Relaxed surfaces of Ni5SnSi (P4/mmm)

Miller indices refer to the conventional cell with roughly a = 3.7 Å, c = 6.4 Å. A slab's termination, or an adsorbate's site, needn't be the most stable one. Unless it was free, the lattice is the bulk crystal's, which may come from another functional.

A (112) slab (40 Ni, 8 Si and 8 Sn atoms), relaxed in RPBE with the first 14 atoms held:
56
Lattice="8.3635 0 0 0 10.6807 0 0 0 22.4998" pbc="T T F"
Ni 7.6 1.335 11.25
Ni 7.6 4.005 11.25
Ni 7.6 6.675 11.25
Ni 7.6 9.346 11.25
Ni 1.543 0 11.429
Sn 1.543 2.67 11.429
Si 5.725 2.67 11.429
Ni 1.543 5.34 11.429
Sn 1.543 8.011 11.429
Si 5.725 8.011 11.429
Ni 3.85 1.335 11.608
Ni 3.85 4.005 11.608
Ni 3.85 6.675 11.608
Ni 3.85 9.346 11.608
Sn 4.986 2.664 7.169
Sn 4.986 8.016 7.169
Ni 2.709 1.335 7.257
Ni 2.709 9.346 7.257
Ni 4.98 0 7.4
Si 0.813 2.614 7.405
Si 0.813 8.067 7.405
Ni 5.261 5.34 7.49
Ni 7.248 1.319 7.573
Ni 7.301 3.904 7.579
Ni 7.301 6.776 7.579
Ni 7.248 9.362 7.573
Ni 0.963 1.304 9.235
Ni 0.946 4.014 9.215
Ni 0.946 6.666 9.215
Ni 0.963 9.377 9.235
Ni 3.243 2.713 9.326
Sn 3.236 5.34 9.269
Ni 3.243 7.968 9.326
Sn 3.284 0 9.424
Si 7.43 0 9.403
Si 7.417 5.34 9.36
Ni 5.553 1.363 9.547
Ni 5.553 9.318 9.547
Ni 5.524 3.981 9.564
Ni 5.524 6.7 9.564
Ni 5.955 1.295 13.27
Ni 5.954 4.043 13.273
Ni 5.954 6.638 13.273
Ni 5.955 9.385 13.27
Ni 8.155 2.67 13.414
Ni 8.155 8.011 13.414
Si 4 0 13.548
Si 4.002 5.34 13.545
Ni 2.038 1.313 13.603
Ni 2.04 4.028 13.597
Ni 2.04 6.653 13.597
Ni 2.038 9.367 13.603
Sn 8.162 0 13.679
Ni 4.012 2.669 13.684
Sn 8.161 5.34 13.67
Ni 4.012 8.012 13.684

A (112) slab with O added as an adsorbate (40 Ni, 1 O, 8 Si and 8 Sn atoms), relaxed in RPBE with the first 30 atoms held:
57
Lattice="8.3635 0 0 0 10.6807 0 0 0 22.4998" pbc="T T F"
Sn 8.162 0 7.571
Ni 2.038 1.313 7.646
Ni 4.012 2.669 7.566
Sn 8.161 5.34 7.579
Ni 4.012 8.012 7.566
Ni 2.038 9.367 7.646
Si 4 0 7.702
Ni 2.04 4.028 7.652
Si 4.002 5.34 7.704
Ni 2.04 6.653 7.652
Ni 8.155 2.67 7.835
Ni 8.155 8.011 7.835
Ni 5.955 1.295 7.98
Ni 5.954 4.043 7.977
Ni 5.954 6.638 7.977
Ni 5.955 9.385 7.98
Ni 3.85 1.335 9.642
Ni 3.85 4.005 9.642
Ni 3.85 6.675 9.642
Ni 3.85 9.346 9.642
Ni 1.543 0 9.821
Sn 1.543 2.67 9.821
Si 5.725 2.67 9.821
Ni 1.543 5.34 9.821
Sn 1.543 8.011 9.821
Si 5.725 8.011 9.821
Ni 7.6 1.335 10
Ni 7.6 4.005 10
Ni 7.6 6.675 10
Ni 7.6 9.346 10
Ni 5.569 1.367 11.692
Ni 5.52 3.985 11.675
Ni 5.515 6.688 11.666
Ni 5.557 9.329 11.678
Sn 3.287 0 11.842
Si 7.458 10.679 11.841
Ni 3.244 2.721 11.931
Si 7.416 5.337 11.869
Ni 3.261 7.991 11.936
Ni 0.982 1.303 12.014
Ni 0.95 4.026 12.018
Sn 3.224 5.357 11.997
Ni 0.943 6.683 12.05
Ni 0.984 9.347 12.07
Ni 7.29 1.328 13.666
Ni 7.33 3.917 13.661
Ni 5.272 5.331 13.747
Ni 7.306 6.728 13.664
Ni 7.256 9.379 13.666
Ni 5.049 0.019 13.818
Si 0.859 2.638 13.832
Si 0.779 8.022 13.918
Ni 2.744 1.354 14.003
Sn 5.082 8.002 14.046
Sn 5.023 2.671 14.068
Ni 2.923 9.408 14.125
O 1.791 8.303 15.158

A (112) slab with O added as an adsorbate (40 Ni, 1 O, 8 Si and 8 Sn atoms), relaxed in RPBE with the first 30 atoms held:
57
Lattice="8.3635 0 0 0 10.6807 0 0 0 22.4998" pbc="T T F"
Sn 8.162 0 7.571
Ni 2.038 1.313 7.646
Ni 4.012 2.669 7.566
Sn 8.161 5.34 7.579
Ni 4.012 8.012 7.566
Ni 2.038 9.367 7.646
Si 4 0 7.702
Ni 2.04 4.028 7.652
Si 4.002 5.34 7.704
Ni 2.04 6.653 7.652
Ni 8.155 2.67 7.835
Ni 8.155 8.011 7.835
Ni 5.955 1.295 7.98
Ni 5.954 4.043 7.977
Ni 5.954 6.638 7.977
Ni 5.955 9.385 7.98
Ni 3.85 1.335 9.642
Ni 3.85 4.005 9.642
Ni 3.85 6.675 9.642
Ni 3.85 9.346 9.642
Ni 1.543 0 9.821
Sn 1.543 2.67 9.821
Si 5.725 2.67 9.821
Ni 1.543 5.34 9.821
Sn 1.543 8.011 9.821
Si 5.725 8.011 9.821
Ni 7.6 1.335 10
Ni 7.6 4.005 10
Ni 7.6 6.675 10
Ni 7.6 9.346 10
Ni 5.566 1.381 11.703
Ni 5.522 3.979 11.673
Ni 5.523 6.697 11.693
Ni 5.541 9.306 11.718
Sn 3.3 0.032 11.807
Ni 3.246 2.725 11.917
Si 7.403 5.331 11.888
Ni 3.213 7.967 11.948
Si 7.411 10.668 11.875
Ni 0.961 1.296 12.015
Ni 0.948 4.023 12.024
Sn 3.237 5.336 11.989
Ni 0.943 6.662 12.031
Ni 0.965 9.395 12.01
Ni 7.285 1.336 13.687
Ni 7.322 3.885 13.663
Ni 5.279 5.315 13.747
Ni 7.264 6.768 13.668
Ni 7.238 9.323 13.713
Ni 5.069 0.021 13.828
Si 0.86 2.627 13.838
Si 1.137 8.061 13.788
Ni 2.754 1.357 13.993
Ni 2.845 9.467 13.99
Sn 5.008 2.675 14.095
Sn 4.941 7.985 14.077
O 8.283 7.943 14.908

A (112) slab with CO added as an adsorbate (1 C, 40 Ni, 1 O, 8 Si and 8 Sn atoms), relaxed in RPBE with the first 40 atoms held:
58
Lattice="8.3635 0 0 0 10.6807 0 0 0 22.4998" pbc="T T F"
Sn 4.986 2.664 5.919
Sn 4.986 8.016 5.919
Ni 2.709 1.335 6.007
Ni 2.709 9.346 6.007
Ni 4.98 0 6.15
Si 0.813 2.614 6.155
Ni 5.261 5.34 6.24
Si 0.813 8.067 6.155
Ni 7.248 1.319 6.323
Ni 7.301 3.904 6.329
Ni 7.301 6.776 6.329
Ni 7.248 9.362 6.323
Ni 0.963 1.304 7.985
Ni 0.946 4.014 7.965
Sn 3.236 5.34 8.019
Ni 0.946 6.666 7.965
Ni 0.963 9.377 7.985
Ni 3.243 2.713 8.076
Si 7.417 5.34 8.11
Ni 3.243 7.968 8.076
Sn 3.284 0 8.174
Si 7.43 0 8.153
Ni 5.553 1.363 8.297
Ni 5.524 3.981 8.314
Ni 5.524 6.7 8.314
Ni 5.553 9.318 8.297
Ni 7.6 1.335 10
Ni 7.6 4.005 10
Ni 7.6 6.675 10
Ni 7.6 9.346 10
Ni 1.543 0 10.179
Sn 1.543 2.67 10.179
Si 5.725 2.67 10.179
Ni 1.543 5.34 10.179
Sn 1.543 8.011 10.179
Si 5.725 8.011 10.179
Ni 3.85 1.335 10.358
Ni 3.85 4.005 10.358
Ni 3.85 6.675 10.358
Ni 3.85 9.346 10.358
Ni 5.945 1.306 12.026
Ni 5.944 4.03 12.03
Ni 5.923 6.639 12.005
Ni 5.925 9.384 12.004
Ni 8.107 8.01 12.142
Ni 8.148 2.67 12.16
Si 3.99 0.014 12.285
Ni 2.023 4.033 12.346
Si 3.994 5.326 12.281
Sn 8.139 0.002 12.414
Ni 2.021 1.311 12.355
Ni 3.991 2.668 12.437
Sn 8.136 5.337 12.407
Ni 2.02 6.666 12.429
Ni 2.019 9.356 12.431
Ni 3.99 8.013 12.579
C 2.47 8.015 13.807
O 2.391 8.011 14.996

A (112) slab with CO added as an adsorbate (1 C, 40 Ni, 1 O, 8 Si and 8 Sn atoms), relaxed in RPBE with the first 30 atoms held:
58
Lattice="8.3635 0 0 0 10.6807 0 0 0 22.4998" pbc="T T F"
Sn 8.162 0 7.571
Ni 2.038 1.313 7.646
Ni 4.012 2.669 7.566
Sn 8.161 5.34 7.579
Ni 4.012 8.012 7.566
Ni 2.038 9.367 7.646
Si 4 0 7.702
Ni 2.04 4.028 7.652
Si 4.002 5.34 7.704
Ni 2.04 6.653 7.652
Ni 8.155 2.67 7.835
Ni 8.155 8.011 7.835
Ni 5.955 1.295 7.98
Ni 5.954 4.043 7.977
Ni 5.954 6.638 7.977
Ni 5.955 9.385 7.98
Ni 3.85 1.335 9.642
Ni 3.85 4.005 9.642
Ni 3.85 6.675 9.642
Ni 3.85 9.346 9.642
Ni 1.543 0 9.821
Sn 1.543 2.67 9.821
Si 5.725 2.67 9.821
Ni 1.543 5.34 9.821
Sn 1.543 8.011 9.821
Si 5.725 8.011 9.821
Ni 7.6 1.335 10
Ni 7.6 4.005 10
Ni 7.6 6.675 10
Ni 7.6 9.346 10
Ni 5.548 1.359 11.718
Ni 5.525 3.994 11.669
Ni 5.525 6.686 11.669
Ni 5.548 9.322 11.719
Sn 3.29 0 11.816
Si 7.437 0 11.847
Ni 3.243 2.708 11.944
Si 7.421 5.34 11.88
Ni 3.243 7.972 11.944
Ni 0.974 1.302 12.028
Ni 0.944 4.016 12.025
Sn 3.228 5.34 11.98
Ni 0.944 6.665 12.025
Ni 0.974 9.379 12.028
Ni 7.244 1.316 13.679
Ni 7.321 3.935 13.679
Ni 7.321 6.745 13.679
Ni 7.244 9.365 13.679
Si 0.817 2.63 13.84
Ni 5.258 5.34 13.754
Si 0.817 8.05 13.84
Ni 4.906 0 14.003
Ni 2.706 1.303 14.039
Sn 5.013 2.705 14.038
Sn 5.013 7.976 14.038
Ni 2.706 9.377 14.039
C 3.368 0 15.335
O 3.416 0 16.527

A (112) slab with CO added as an adsorbate (1 C, 40 Ni, 1 O, 8 Si and 8 Sn atoms), relaxed in RPBE with the first 30 atoms held:
58
Lattice="8.3635 0 0 0 10.6807 0 0 0 22.4998" pbc="T T F"
Sn 8.162 0 7.571
Ni 2.038 1.313 7.646
Ni 4.012 2.669 7.566
Sn 8.161 5.34 7.579
Ni 4.012 8.012 7.566
Ni 2.038 9.367 7.646
Si 4 0 7.702
Ni 2.04 4.028 7.652
Si 4.002 5.34 7.704
Ni 2.04 6.653 7.652
Ni 8.155 2.67 7.835
Ni 8.155 8.011 7.835
Ni 5.955 1.295 7.98
Ni 5.954 4.043 7.977
Ni 5.954 6.638 7.977
Ni 5.955 9.385 7.98
Ni 3.85 1.335 9.642
Ni 3.85 4.005 9.642
Ni 3.85 6.675 9.642
Ni 3.85 9.346 9.642
Ni 1.543 0 9.821
Sn 1.543 2.67 9.821
Si 5.725 2.67 9.821
Ni 1.543 5.34 9.821
Sn 1.543 8.011 9.821
Si 5.725 8.011 9.821
Ni 7.6 1.335 10
Ni 7.6 4.005 10
Ni 7.6 6.675 10
Ni 7.6 9.346 10
Ni 5.549 1.365 11.705
Ni 5.518 3.99 11.676
Ni 5.518 6.691 11.676
Ni 5.549 9.315 11.705
Sn 3.289 0 11.821
Si 7.431 0 11.848
Si 7.41 5.34 11.885
Ni 0.972 1.302 12.013
Ni 3.228 2.701 11.98
Ni 0.941 4.021 12.02
Sn 3.23 5.34 11.985
Ni 0.941 6.659 12.02
Ni 3.228 7.979 11.98
Ni 0.972 9.379 12.013
Ni 7.264 1.332 13.666
Ni 7.324 3.92 13.675
Ni 7.324 6.761 13.675
Ni 7.264 9.348 13.666
Si 0.848 2.632 13.832
Ni 5.274 5.34 13.759
Si 0.848 8.049 13.832
Ni 5.011 0 13.866
Ni 2.702 1.269 14.071
Sn 5.007 2.681 14.057
Sn 5.007 8 14.057
Ni 2.702 9.412 14.071
C 2.748 0 15.493
O 2.749 0 16.672
